Relaxed point defects in Hf7ZrO16 (P-1)

Each is one defect in a periodic cell, named by the atoms that it adds and removes. Nearby atoms may have rearranged, and its site needn't be the most stable one. Unless it was free, the lattice is the bulk crystal's, which may come from another functional.

Tc in place of one Zr atom (Hf28O64TcZr3, charge +3), loosely relaxed in r2SCAN:
96
Lattice="5.1109 -3.9382 -7.9499 -6.3198 -8.2262 0.003 -5.5709 4.271 -7.9427" pbc="T T T"
O -4.48 -5.266 -14.958
O -1.249 -1.223 -14.987
O -7.079 -5.99 -13.993
O -3.949 -1.91 -13.961
Hf -3.58 -4.036 -13.623
Hf -0.459 0.106 -13.624
O -2.511 -5.728 -13.019
O 0.636 -1.609 -13.014
Hf -6.648 -5.055 -12.133
Hf -3.346 -0.915 -12.148
O -5.676 -7.071 -12.013
O -2.472 -2.965 -12.014
O -4.564 -4.741 -11.868
O -1.339 -0.666 -11.784
Hf -3.584 -6.821 -11.668
Hf -0.384 -2.725 -11.656
O -1.624 -7.477 -11.064
O 1.536 -3.372 -11.053
O -6.988 -3.336 -11.078
O -3.856 0.747 -11.088
O -7.673 -6.104 -10.799
O -4.473 -1.969 -10.823
Hf -6.521 -7.816 -10.181
Hf -3.38 -3.707 -10.195
O -6.486 0.062 -10.056
O -4.325 -8.178 -10.046
O -9.647 -4.059 -10.046
O -1.111 -4.113 -10.002
O -3.09 -5.786 -9.86
O 0.07 -1.682 -9.806
Hf -0.887 -6.207 -9.713
Zr -6.196 -2.054 -9.662
Zr 2.306 -2.051 -9.681
Hf -3.053 2.036 -9.655
O 0.257 -7.879 -9.093
O -5.083 -3.792 -9.069
O -1.939 0.322 -9.081
O 3.461 -3.764 -9.037
O -5.772 -6.514 -8.807
O -2.614 -2.452 -8.787
Hf -3.835 -7.153 -8.211
Hf -9.166 -3.025 -8.181
Hf -0.65 -3.01 -8.241
Hf -5.991 1.051 -8.198
O -2.881 -9.185 -8.05
O -8.228 -5.085 -8.082
O -5.057 -0.979 -8.04
O 0.258 -5.2 -7.857
O -3.916 1.301 -7.851
O -1.723 -6.872 -7.835
O 1.421 -2.872 -7.834
O -7.082 -2.802 -7.8
Hf -0.806 -8.939 -7.728
Hf -6.14 -4.851 -7.677
Hf 2.451 -4.837 -7.656
Hf -2.973 -0.739 -7.685
O -4.163 -5.497 -7.054
O -1.038 -1.418 -7.069
O -4.891 -8.262 -6.852
O -1.658 -4.25 -6.845
O -10.222 -4.097 -6.831
O -7.04 -0.017 -6.824
Hf -3.744 -9.933 -6.232
Zr -9.082 -5.847 -6.221
Tc -0.545 -5.778 -6.189
Hf -5.921 -1.737 -6.223
O -6.854 -6.236 -6.076
O -3.708 -2.139 -6.08
O -0.317 -7.63 -5.928
O -2.46 0.264 -5.858
O -5.618 -3.821 -5.839
O 2.9 -3.79 -5.826
Hf -3.452 -4.165 -5.709
Hf -0.255 -0.098 -5.699
O -2.084 -5.929 -5.219
O 0.856 -1.837 -5.105
O 0.113 -4.623 -4.968
O -2.978 -8.605 -4.865
O -5.14 -0.442 -4.854
O -8.293 -4.537 -4.849
Hf -6.368 -5.207 -4.264
Hf -3.217 -1.084 -4.249
O -5.437 -7.257 -4.091
O -2.245 -3.159 -4.125
O -4.187 -5.015 -3.943
O -1.122 -0.841 -3.843
Hf -0.203 -2.79 -3.658
Hf -3.38 -7.036 -3.634
O -7.414 -6.273 -2.879
O -4.25 -2.167 -2.859
Hf -6.302 -7.952 -2.245
Hf -3.127 -3.851 -2.25
O -2.856 -5.933 -1.857
O 0.329 -1.816 -1.879
O -5.522 -6.641 -0.889
O -2.376 -2.568 -0.853

Tc in place of one Zr atom (Hf28O64TcZr3, charge -1), loosely relaxed in r2SCAN:
96
Lattice="5.1109 -3.9382 -7.9499 -6.3198 -8.2262 0.003 -5.5709 4.271 -7.9427" pbc="T T T"
O -4.399 -5.31 -15.031
O -1.263 -1.216 -15
O -3.957 -1.932 -14.058
O -7.099 -6.063 -14.012
Hf -3.665 -4.012 -13.637
Hf -0.5 0.086 -13.634
O -2.517 -5.724 -13.03
O 0.638 -1.61 -13.019
Hf -6.59 -5.016 -12.199
Hf -3.496 -0.9 -12.207
O -2.513 -2.944 -12.055
O -5.651 -7.057 -12.03
O -4.498 -4.774 -11.785
O -1.365 -0.653 -11.809
Hf -0.426 -2.692 -11.655
Hf -3.554 -6.799 -11.642
O 1.517 -3.357 -11.056
O -1.621 -7.46 -11.045
O -6.981 -3.387 -11.018
O -3.804 0.755 -11.029
O -7.663 -6.106 -10.815
O -4.475 -1.988 -10.79
Hf -6.532 -7.793 -10.203
Hf -3.36 -3.688 -10.2
O -1.167 -4.062 -10.07
O -4.311 -8.166 -10.041
O -9.656 -4.081 -10.038
O -6.495 0.053 -10.026
O -3.061 -5.774 -9.813
O 0.074 -1.658 -9.829
Zr -6.206 -2.051 -9.667
Zr 2.306 -2.051 -9.676
Hf -3.042 2.06 -9.665
Hf -0.849 -6.156 -9.644
O 0.275 -7.874 -9.082
O -5.052 -3.776 -9.041
O 3.438 -3.766 -9.049
O -1.904 0.35 -9.046
O -5.758 -6.502 -8.817
O -2.594 -2.407 -8.801
Hf -3.806 -7.156 -8.205
O 0.306 -5.078 -8.176
Hf -0.646 -3.057 -8.214
Hf -9.176 -3.042 -8.22
Hf -6.005 1.074 -8.207
O -8.205 -5.083 -8.068
O -2.865 -9.185 -8.041
O -5.046 -0.97 -8.032
O -1.726 -6.924 -7.847
O -7.072 -2.803 -7.817
O 1.43 -2.79 -7.814
O -3.909 1.31 -7.846
Hf -0.768 -8.893 -7.653
Hf -6.111 -4.836 -7.669
Hf 2.341 -4.835 -7.665
Hf -2.955 -0.733 -7.673
O -4.165 -5.489 -7.064
O -1.01 -1.381 -7.065
O -4.87 -8.23 -6.837
O -10.225 -4.112 -6.837
O -1.65 -4.127 -6.824
O -7.063 -0.013 -6.842
Tc -0.568 -5.816 -6.307
Hf -3.732 -9.934 -6.226
Zr -9.076 -5.828 -6.221
Hf -5.925 -1.716 -6.224
O -6.846 -6.219 -6.065
O -3.694 -2.119 -6.068
O 2.872 -3.792 -5.852
O -2.462 0.291 -5.853
O -0.274 -7.957 -5.812
O -5.621 -3.804 -5.846
Hf -3.36 -4.213 -5.687
Hf -0.243 -0.085 -5.684
O -2.239 -5.902 -5.075
O 0.896 -1.759 -5.067
O -2.965 -8.643 -4.855
O -5.151 -0.414 -4.865
O -8.297 -4.52 -4.842
O 0.205 -4.502 -4.83
Hf -6.35 -5.176 -4.244
Hf -3.212 -1.085 -4.247
O -5.413 -7.219 -4.082
O -2.261 -3.106 -4.084
O -4.26 -4.934 -3.883
O -1.124 -0.813 -3.864
Hf -3.308 -6.966 -3.73
Hf -0.165 -2.881 -3.724
O -7.415 -6.266 -2.881
O -4.272 -2.159 -2.887
Hf -3.133 -3.842 -2.257
Hf -6.287 -7.963 -2.246
O -2.855 -5.934 -1.881
O 0.326 -1.819 -1.87
O -5.534 -6.657 -0.872
O -2.369 -2.547 -0.884

Tc in place of one Zr atom (Hf28O64TcZr3, charge -3), loosely relaxed in r2SCAN:
96
Lattice="5.1109 -3.9382 -7.9499 -6.3198 -8.2262 0.003 -5.5709 4.271 -7.9427" pbc="T T T"
O -4.366 -5.318 -15.042
O -1.226 -1.201 -15.021
O -7.11 -6.081 -14.007
O -3.747 -1.962 -14.017
O -5.792 -3.772 -13.732
Hf -3.66 -4.003 -13.609
Hf -0.504 0.077 -13.625
O -2.513 -5.726 -13.011
O 0.633 -1.619 -13.011
Hf -6.569 -5.002 -12.201
Hf -3.491 -0.947 -12.204
O -5.65 -7.054 -12.023
O -2.504 -2.974 -12.004
O -1.36 -0.669 -11.794
O -4.487 -4.781 -11.726
Hf -3.547 -6.793 -11.618
Hf -0.432 -2.709 -11.637
O 1.523 -3.369 -11.053
O -1.628 -7.461 -11.017
O -3.813 0.707 -10.977
O -7.008 -3.455 -10.939
O -7.691 -6.139 -10.842
O -4.533 -2.053 -10.838
Hf -6.53 -7.788 -10.192
O -1.152 -4.069 -10.109
Hf -3.331 -3.686 -10.126
O -4.317 -8.173 -10.025
O -9.671 -4.096 -10.022
O -6.51 0.038 -10.024
O -3.064 -5.788 -9.789
O 0.098 -1.66 -9.818
Zr -6.211 -2.063 -9.668
Zr 2.311 -2.069 -9.659
Hf -3.038 2.049 -9.658
Hf -0.868 -6.138 -9.587
O 0.265 -7.855 -9.035
O 3.435 -3.782 -9.038
O -2.543 -2.173 -9.02
O -1.847 0.421 -8.966
O -5.006 -3.748 -8.947
O -5.743 -6.467 -8.842
Hf -3.82 -7.165 -8.178
O 0.334 -5.044 -8.233
Hf -9.174 -3.041 -8.206
Hf -0.657 -3.045 -8.227
Hf -6.023 1.067 -8.203
O -2.855 -9.177 -8.025
O -8.207 -5.077 -8.048
O -5.046 -0.977 -8.044
O -1.768 -6.905 -7.799
O -7.077 -2.802 -7.821
O 1.461 -2.781 -7.788
O -3.918 1.3 -7.839
Hf -2.97 -0.735 -7.678
Hf -0.755 -8.882 -7.606
Hf 2.313 -4.862 -7.619
Hf -6.114 -4.839 -7.632
O -2.176 -4.134 -7.554
O -1.06 -1.457 -6.99
O -4.925 -8.29 -6.869
O -4.272 -5.621 -6.918
O -10.221 -4.111 -6.817
O -7.05 -0.035 -6.84
Tc -0.905 -5.353 -6.43
Hf -3.733 -9.947 -6.22
Zr -9.078 -5.833 -6.2
Hf -5.92 -1.743 -6.221
O -3.704 -2.127 -6.076
O -6.877 -6.238 -6.048
Hf -3.164 -4.302 -5.766
O -5.721 -3.801 -5.833
O 2.879 -3.794 -5.821
O -2.468 0.289 -5.838
Hf -0.26 -0.094 -5.665
O 0.918 -1.75 -5.023
O -2.952 -8.611 -4.88
O -2.2 -5.871 -4.884
O -5.153 -0.419 -4.865
O -8.318 -4.527 -4.816
O 0.235 -4.48 -4.848
Hf -3.232 -1.114 -4.25
Hf -6.33 -5.156 -4.241
O -5.426 -7.234 -4.082
O -2.263 -3.103 -4.076
O -1.135 -0.82 -3.856
O -4.3 -4.927 -3.825
Hf -3.327 -6.964 -3.698
Hf -0.159 -2.895 -3.718
O -7.41 -6.269 -2.865
O -4.293 -2.168 -2.879
Hf -3.164 -3.852 -2.27
Hf -6.299 -7.967 -2.228
O -2.869 -5.941 -1.855
O 0.324 -1.831 -1.871
O -5.537 -6.66 -0.853
O -2.376 -2.557 -0.878

Tc in place of one Zr atom (Hf28O64TcZr3, charge -2, atomic moments summing to 1 μB), loosely relaxed in r2SCAN:
96
Lattice="5.1109 -3.9382 -7.9499 -6.3198 -8.2262 0.003 -5.5709 4.271 -7.9427" pbc="T T T"
O -4.374 -5.306 -15.043
O -1.206 -1.192 -15.04
O -7.092 -6.061 -14.015
O -3.708 -1.96 -14.039
Hf -3.643 -3.997 -13.638
Hf -0.497 0.086 -13.64
O -2.502 -5.726 -13.029
O 0.642 -1.611 -13.013
Hf -6.574 -5.001 -12.213
Hf -3.497 -0.925 -12.232
O -5.645 -7.052 -12.033
O -2.494 -2.973 -12.009
O -4.489 -4.773 -11.777
O -1.36 -0.661 -11.814
Hf -3.544 -6.785 -11.636
Hf -0.425 -2.696 -11.644
O -1.629 -7.457 -11.031
O -6.986 -3.395 -11.009
O 1.515 -3.366 -11.046
O -3.805 0.75 -11.04
O -7.664 -6.109 -10.83
O -4.487 -2.001 -10.809
Hf -6.534 -7.79 -10.216
Hf -3.351 -3.687 -10.188
O -1.169 -4.062 -10.053
O -4.316 -8.17 -10.043
O -9.661 -4.089 -10.028
O -6.492 0.045 -10.038
O -3.065 -5.766 -9.803
O 0.077 -1.657 -9.823
Zr -6.205 -2.055 -9.676
Zr 2.303 -2.064 -9.657
Hf -3.042 2.054 -9.68
Hf -0.847 -6.15 -9.6
O 0.278 -7.865 -9.063
O -1.9 0.36 -9.053
O -5.048 -3.77 -9.029
O 3.432 -3.774 -9.047
O -5.771 -6.501 -8.825
O -2.586 -2.361 -8.84
Hf -3.822 -7.17 -8.209
O 0.357 -5.058 -8.245
Hf -0.641 -3.056 -8.21
Hf -9.171 -3.04 -8.216
Hf -5.999 1.077 -8.218
O -8.201 -5.084 -8.067
O -2.873 -9.209 -8.041
O -5.034 -0.973 -8.048
O -1.78 -6.97 -7.855
O -3.901 1.311 -7.851
O -7.065 -2.806 -7.814
O 1.43 -2.778 -7.792
Hf -6.112 -4.837 -7.669
Hf -2.95 -0.728 -7.679
Hf -0.758 -8.889 -7.635
Hf 2.333 -4.858 -7.641
O -4.185 -5.504 -7.063
O -1.008 -1.364 -7.068
O -1.766 -4.043 -6.889
O -7.035 -0.028 -6.853
O -4.876 -8.23 -6.833
O -10.207 -4.102 -6.823
Tc -0.73 -5.758 -6.367
Hf -3.728 -9.937 -6.224
Zr -9.074 -5.826 -6.219
Hf -5.913 -1.714 -6.228
O -6.851 -6.217 -6.057
O -3.71 -2.105 -6.066
O -0.239 -7.979 -5.816
O -5.618 -3.809 -5.84
O 2.89 -3.781 -5.847
O -2.464 0.295 -5.847
Hf -3.391 -4.217 -5.68
Hf -0.247 -0.085 -5.676
O 0.896 -1.755 -5.065
O -2.315 -5.887 -5.025
O -2.96 -8.637 -4.859
O 0.211 -4.499 -4.873
O -5.153 -0.408 -4.86
O -8.3 -4.516 -4.836
Hf -6.363 -5.171 -4.223
Hf -3.22 -1.092 -4.24
O -5.427 -7.226 -4.072
O -2.269 -3.114 -4.089
O -1.132 -0.819 -3.864
O -4.303 -4.924 -3.838
Hf -3.328 -6.969 -3.713
Hf -0.162 -2.904 -3.744
O -7.423 -6.273 -2.871
O -4.284 -2.174 -2.898
Hf -3.141 -3.844 -2.259
Hf -6.297 -7.974 -2.232
O -2.857 -5.935 -1.87
O 0.329 -1.828 -1.883
O -5.532 -6.661 -0.866
O -2.359 -2.556 -0.887

Tc in place of one Zr atom (Hf56O128TcZr7, charge +1, atomic moments summing to 1.9 μB), relaxed in r2SCAN:
192
Lattice="10.6818 -8.2092 -0.0072 11.4307 4.288 -7.9529 1.2089 12.1643 7.9469" pbc="T T T"
O 18.452 0.009 -6.849
O 13.101 4.128 -6.848
Hf 19.584 -1.693 -6.245
Zr 14.246 2.405 -6.233
O 16.476 2.019 -6.079
O 11.124 6.145 -6.072
O 19.888 -3.775 -5.859
O 14.541 0.301 -5.861
Hf 16.752 -0.076 -5.704
Hf 11.407 4.044 -5.695
O 17.89 -1.764 -5.087
O 12.529 2.343 -5.077
O 17.203 -4.498 -4.851
O 11.853 -0.408 -4.862
O 20.353 -0.398 -4.868
O 15.03 3.713 -4.855
Hf 13.793 -1.069 -4.259
Hf 16.966 3.055 -4.26
Hf 8.459 3.05 -4.243
Hf 11.603 7.149 -4.238
O 14.733 -3.098 -4.091
O 9.402 0.995 -4.08
O 17.909 1.012 -4.101
O 12.555 5.117 -4.091
O 15.887 -0.808 -3.871
O 10.537 3.3 -3.863
O 19.098 3.273 -3.92
O 13.694 7.412 -3.875
Hf 16.831 -2.838 -3.709
Hf 11.482 1.25 -3.715
Hf 19.996 1.24 -3.715
Hf 14.648 5.371 -3.71
O 13.42 0.593 -3.113
O 8.085 4.711 -3.094
O 16.598 4.714 -3.109
O 11.232 8.807 -3.099
O 12.737 -2.128 -2.862
O 7.418 1.966 -2.863
O 15.915 1.969 -2.894
O 10.553 6.075 -2.871
O 19.057 6.071 -2.891
O 13.73 10.19 -2.875
Hf 13.864 -3.835 -2.264
Hf 8.531 0.257 -2.253
Hf 17.041 0.273 -2.274
Hf 11.686 4.38 -2.262
Hf 20.192 4.391 -2.257
Hf 14.848 8.489 -2.265
O 10.759 -0.129 -2.089
O 5.396 4.004 -2.094
O 13.899 4.006 -2.107
O 8.57 8.099 -2.122
O 17.053 8.102 -2.124
O 11.715 12.228 -2.105
O 14.145 -5.924 -1.881
O 8.833 -1.824 -1.866
O 17.328 -1.806 -1.879
O 11.964 2.288 -1.878
O 20.47 2.3 -1.893
O 15.144 6.402 -1.891
Hf 11.035 -2.219 -1.726
Zr 5.687 1.893 -1.727
Zr 14.201 1.906 -1.743
Hf 8.85 6.002 -1.719
Hf 17.355 6.013 -1.732
Zr 12.012 10.124 -1.723
O 12.159 -3.91 -1.117
O 6.831 0.175 -1.105
O 15.347 0.187 -1.113
O 9.984 4.293 -1.113
O 18.49 4.305 -1.125
O 13.159 8.399 -1.111
O 11.473 -6.639 -0.886
O 6.135 -2.551 -0.866
O 14.627 -2.541 -0.88
O 17.801 1.572 -0.897
O 12.451 5.672 -0.881
O 20.953 5.688 -0.888
O 15.616 9.788 -0.893
O 9.292 1.521 -0.841
Hf 8.072 -3.193 -0.261
Hf 2.724 0.905 -0.269
Hf 11.254 0.922 -0.282
Hf 5.889 5.013 -0.265
Hf 14.393 5.022 -0.273
Hf 9.052 9.127 -0.272
Hf 17.552 9.135 -0.285
Hf 12.211 13.242 -0.269
O 9.037 -5.201 -0.105
O 12.159 -1.159 -0.065
O 3.681 -1.134 -0.134
O 6.838 2.98 -0.091
O 15.343 2.985 -0.106
O 9.999 7.091 -0.133
O 18.507 7.104 -0.144
O 13.162 11.207 -0.103
O 4.817 1.148 0.131
O 13.327 1.136 0.102
O 7.979 5.255 0.095
O 16.487 5.264 0.082
O 11.142 9.37 0.122
O 19.648 9.392 0.114
O 14.3 13.488 0.084
O 10.196 -2.904 0.163
Hf 11.117 -4.969 0.268
Hf 5.769 -0.885 0.27
Hf 14.284 -0.872 0.254
Hf 8.932 3.221 0.262
Hf 17.436 3.23 0.256
Hf 12.094 7.337 0.264
Hf 20.597 7.352 0.261
Hf 15.252 11.448 0.257
O 7.734 -1.53 0.886
O 2.346 2.572 0.9
O 10.872 2.558 0.875
O 5.504 6.663 0.902
O 14.03 6.678 0.877
O 8.694 10.786 0.874
O 17.197 10.799 0.859
O 11.852 14.904 0.877
O 10.263 -0.221 1.149
O 4.823 3.938 1.104
O 13.334 3.932 1.092
O 7.98 8.055 1.092
O 16.492 8.07 1.092
O 11.155 12.159 1.1
Tc 11.31 -1.851 1.693
Hf 5.963 2.233 1.718
Hf 14.474 2.243 1.713
Zr 9.134 6.345 1.721
Zr 17.638 6.353 1.714
Hf 12.292 10.458 1.714
O 8.194 1.826 1.869
O 2.736 5.969 1.854
O 11.356 5.955 1.871
O 5.996 10.054 1.874
O 14.503 10.066 1.868
O 9.181 14.176 1.879
O 11.599 -3.884 2.104
O 6.274 0.146 2.101
O 14.755 0.146 2.087
O 9.429 4.231 2.087
O 17.931 4.244 2.088
O 12.588 8.37 2.094
Hf 14.797 7.984 2.246
Hf 8.486 -0.231 2.255
Hf 3.132 3.857 2.257
Hf 11.643 3.867 2.25
Hf 6.292 7.977 2.26
Hf 9.462 12.082 2.255
O 9.724 -1.972 2.807
O 12.763 2.153 2.849
O 4.264 2.165 2.867
O 7.416 6.279 2.875
O 15.921 6.286 2.869
O 10.594 10.39 2.872
O 12.047 -0.623 3.058
O 6.744 3.528 3.079
O 15.235 3.537 3.085
O 9.908 7.661 3.096
Hf 8.677 2.872 3.697
Hf 3.334 6.983 3.7
Hf 11.848 6.995 3.695
Hf 6.496 11.086 3.696
O 9.629 0.826 3.846
O 4.273 4.95 3.824
O 12.79 4.941 3.849
O 7.44 9.053 3.858
O 10.77 3.121 4.08
O 5.417 7.237 4.087
O 13.925 7.249 4.082
O 8.59 11.345 4.093
Hf 11.703 1.099 4.232
Hf 6.364 5.191 4.236
Hf 14.869 5.201 4.236
Hf 9.534 9.315 4.247
O 8.303 4.528 4.837
O 2.951 8.635 4.829
O 6.122 12.745 4.843
O 11.472 8.652 4.857
O 10.795 5.905 5.058
O 5.436 10.011 5.072
Hf 11.921 4.215 5.69
Hf 6.571 8.321 5.692
O 8.783 7.953 5.849
O 3.441 12.035 5.855
O 12.211 2.122 6.049
O 6.855 6.229 6.058
Zr 9.079 5.847 6.212
Hf 3.735 9.94 6.218
O 10.227 4.131 6.841
O 4.867 8.243 6.831

Tc in place of one Zr atom (Hf56O128TcZr7, atomic moments summing to 2.8 μB), relaxed in r2SCAN:
192
Lattice="10.6818 -8.2092 -0.0072 11.4307 4.288 -7.9529 1.2089 12.1643 7.9469" pbc="T T T"
O 18.444 0.008 -6.853
O 13.099 4.129 -6.849
Hf 19.591 -1.684 -6.241
Zr 14.245 2.407 -6.238
O 16.467 2.019 -6.077
O 11.128 6.147 -6.072
O 19.894 -3.771 -5.857
O 14.538 0.301 -5.859
Hf 16.751 -0.072 -5.696
Hf 11.41 4.049 -5.694
O 17.891 -1.762 -5.086
O 12.529 2.345 -5.078
O 17.21 -4.496 -4.855
O 11.852 -0.406 -4.864
O 20.356 -0.385 -4.87
O 15.019 3.72 -4.855
Hf 13.788 -1.07 -4.257
Hf 11.621 7.171 -4.254
Hf 8.465 3.051 -4.243
Hf 16.945 3.053 -4.245
O 14.734 -3.1 -4.093
O 9.406 0.998 -4.084
O 17.893 1.004 -4.093
O 12.56 5.124 -4.096
O 15.879 -0.812 -3.869
O 10.543 3.303 -3.862
O 19.034 3.302 -3.87
O 13.698 7.417 -3.867
Hf 16.833 -2.839 -3.71
Hf 19.965 1.244 -3.694
Hf 11.484 1.253 -3.712
Hf 14.651 5.388 -3.715
O 13.415 0.589 -3.112
O 8.092 4.708 -3.095
O 16.585 4.713 -3.096
O 11.224 8.808 -3.099
O 12.731 -2.135 -2.871
O 7.414 1.96 -2.878
O 15.901 1.964 -2.884
O 10.564 6.084 -2.881
O 19.054 6.079 -2.884
O 13.731 10.178 -2.877
Hf 13.867 -3.833 -2.262
Hf 8.534 0.26 -2.253
Hf 17.021 0.267 -2.252
Hf 11.693 4.385 -2.264
Hf 20.186 4.391 -2.26
Hf 14.853 8.483 -2.25
O 10.756 -0.127 -2.094
O 5.4 3.998 -2.107
O 13.896 4.007 -2.106
O 8.562 8.095 -2.103
O 17.066 8.096 -2.093
O 11.712 12.225 -2.108
O 14.146 -5.925 -1.884
O 8.829 -1.82 -1.87
O 17.334 -1.812 -1.893
O 11.965 2.285 -1.876
O 20.462 2.302 -1.885
O 15.144 6.402 -1.881
Hf 11.042 -2.208 -1.715
Zr 5.692 1.896 -1.726
Zr 14.191 1.895 -1.726
Hf 8.864 6.005 -1.726
Hf 17.356 6.012 -1.724
Zr 12.013 10.121 -1.734
O 12.157 -3.902 -1.113
O 6.837 0.176 -1.103
O 15.335 0.183 -1.105
O 9.996 4.302 -1.113
O 18.494 4.315 -1.109
O 13.153 8.402 -1.102
O 11.475 -6.641 -0.884
O 6.121 -2.549 -0.878
O 14.641 -2.545 -0.892
O 9.302 1.547 -0.872
O 17.8 1.574 -0.892
O 12.453 5.677 -0.881
O 20.954 5.689 -0.887
O 15.62 9.786 -0.881
Hf 8.053 -3.194 -0.267
Hf 2.722 0.908 -0.269
Hf 11.253 0.91 -0.275
Hf 5.901 5.019 -0.274
Hf 14.391 5.019 -0.273
Hf 9.057 9.129 -0.268
Hf 17.558 9.134 -0.273
Hf 12.211 13.244 -0.276
O 9.035 -5.207 -0.103
O 12.159 -1.159 -0.081
O 3.678 -1.134 -0.136
O 6.856 2.976 -0.108
O 15.345 2.985 -0.103
O 10.007 7.092 -0.132
O 18.511 7.101 -0.13
O 13.164 11.209 -0.105
O 10.145 -2.917 0.147
O 4.819 1.145 0.125
O 13.316 1.143 0.12
O 7.994 5.257 0.09
O 16.484 5.265 0.092
O 11.145 9.374 0.125
O 19.653 9.388 0.121
O 14.299 13.487 0.08
Hf 11.134 -4.963 0.283
Hf 5.762 -0.883 0.266
Hf 14.258 -0.909 0.296
Hf 8.939 3.222 0.257
Hf 17.437 3.232 0.26
Hf 12.094 7.337 0.269
Hf 20.6 7.351 0.264
Hf 15.253 11.449 0.257
O 7.704 -1.534 0.887
O 2.366 2.575 0.887
O 10.873 2.556 0.875
O 5.569 6.692 0.852
O 14.032 6.678 0.881
O 8.698 10.791 0.877
O 17.195 10.8 0.868
O 11.856 14.905 0.878
O 10.157 -0.158 1.12
O 4.854 3.92 1.087
O 13.333 3.935 1.094
O 8.002 8.066 1.105
O 16.492 8.069 1.099
O 11.158 12.161 1.098
Tc 11.099 -1.819 1.666
Hf 5.969 2.24 1.715
Hf 14.478 2.237 1.711
Zr 9.138 6.344 1.724
Zr 17.641 6.352 1.719
Hf 12.292 10.46 1.712
O 8.181 1.835 1.87
O 3.068 5.938 1.869
O 11.359 5.954 1.878
O 6.012 10.066 1.872
O 14.502 10.066 1.867
O 9.188 14.177 1.88
O 11.643 -3.875 2.081
O 6.26 0.147 2.106
O 14.784 0.167 2.091
O 9.432 4.232 2.09
O 17.936 4.248 2.093
O 12.589 8.372 2.098
Hf 6.296 7.976 2.249
Hf 8.422 -0.222 2.276
Hf 3.151 3.897 2.25
Hf 11.643 3.859 2.252
Hf 14.796 7.982 2.251
Hf 9.467 12.084 2.255
O 12.768 2.152 2.85
O 9.581 -1.936 2.881
O 4.281 2.171 2.872
O 7.424 6.277 2.879
O 15.923 6.286 2.876
O 10.597 10.391 2.872
O 12.047 -0.649 3.023
O 6.748 3.534 3.087
O 15.24 3.536 3.083
O 9.915 7.661 3.102
Hf 8.681 2.87 3.698
Hf 3.335 6.944 3.671
Hf 11.848 6.997 3.703
Hf 6.501 11.085 3.698
O 9.614 0.822 3.845
O 4.298 4.915 3.893
O 12.789 4.94 3.852
O 7.444 9.056 3.859
O 10.772 3.112 4.076
O 5.423 7.226 4.078
O 13.926 7.245 4.084
O 8.594 11.347 4.089
Hf 11.712 1.057 4.201
Hf 6.371 5.187 4.247
Hf 14.868 5.196 4.237
Hf 9.539 9.317 4.248
O 8.311 4.523 4.848
O 2.947 8.633 4.812
O 6.122 12.741 4.848
O 11.473 8.653 4.865
O 10.796 5.899 5.06
O 5.429 10.005 5.061
Hf 11.924 4.204 5.688
Hf 6.565 8.315 5.681
O 8.781 7.952 5.849
O 3.438 12.03 5.849
O 12.21 2.111 6.041
O 6.857 6.229 6.069
Zr 9.085 5.846 6.22
Hf 3.725 9.931 6.203
O 10.232 4.128 6.845
O 4.863 8.24 6.825
